Relaxed structures: Im-3m Ra(100) on I41/a CaMoO4(001)

1 cell of Ra(100) on 1 of CaMoO4(001), with [010] along [100]; the film is strained by +0.2% and +0.2% in the plane and +0.6% along its normal. The learned potential PET-MAD placed the film on the substrate, for up to three pairs of terminations. DFT then relaxed up to 6 Å on each side of the interface, with the rest of the substrate held and the rest of the film rigid, and the same atoms of each slab alone.

The interface (Ca7Mo7O28Ra5), relaxed in r2SCAN+rVV10:
47
Lattice="5.2092 0 0 0 5.2092 0 0 0 46.08" pbc="T T F"
O 4.327 1.164 7.092
O 0.876 4.057 7.09
Mo 5.205 0.004 8.065
Ca 2.602 2.605 8.118
O 1.283 0.893 8.969
O 3.923 4.317 8.968
O 3.955 1.758 9.904
O 1.255 3.451 9.906
Ca 2.603 0 10.842
Mo 0 2.604 10.846
O 0.802 1.357 11.818
O 4.406 3.852 11.818
O 3.404 1.343 12.727
O 1.805 3.866 12.727
Ca 0 0 13.695
Mo 2.605 2.605 13.695
O 1.343 1.805 14.663
O 3.866 3.404 14.663
O 3.866 0.799 15.553
O 1.343 4.41 15.553
Mo 2.605 0 16.521
Ca 0 2.605 16.521
O 1.805 1.262 17.489
O 3.404 3.947 17.489
O 4.41 1.262 18.38
O 0.799 3.947 18.38
Mo 0 0 19.348
Ca 2.605 2.605 19.348
O 1.262 0.799 20.315
O 3.947 4.41 20.315
O 3.943 1.779 21.21
O 1.267 3.43 21.212
Mo 0.001 2.603 22.144
Ca 2.605 5.208 22.165
O 0.857 1.379 23.134
O 4.352 3.827 23.133
O 3.445 1.257 24.1
O 1.761 3.946 24.102
Ca 5.207 5.206 24.817
Mo 2.602 2.6 24.946
O 1.366 1.795 25.986
O 3.839 3.403 25.985
Ra 5.203 2.593 28.168
Ra 2.587 5.188 31.155
Ra 5.189 2.579 33.644
Ra 2.582 5.198 36.353
Ra 5.196 2.6 39.297

The strained slab of Im-3m Ra(100) alone (Ra5), relaxed in r2SCAN+rVV10:
5
Lattice="5.2092 0 0 0 5.2092 0 0 0 25.6" pbc="T T F"
Ra 5.179 2.535 7.65
Ra 2.575 5.139 10.336
Ra 5.181 2.534 12.802
Ra 2.574 5.152 15.511
Ra 5.188 2.555 18.455
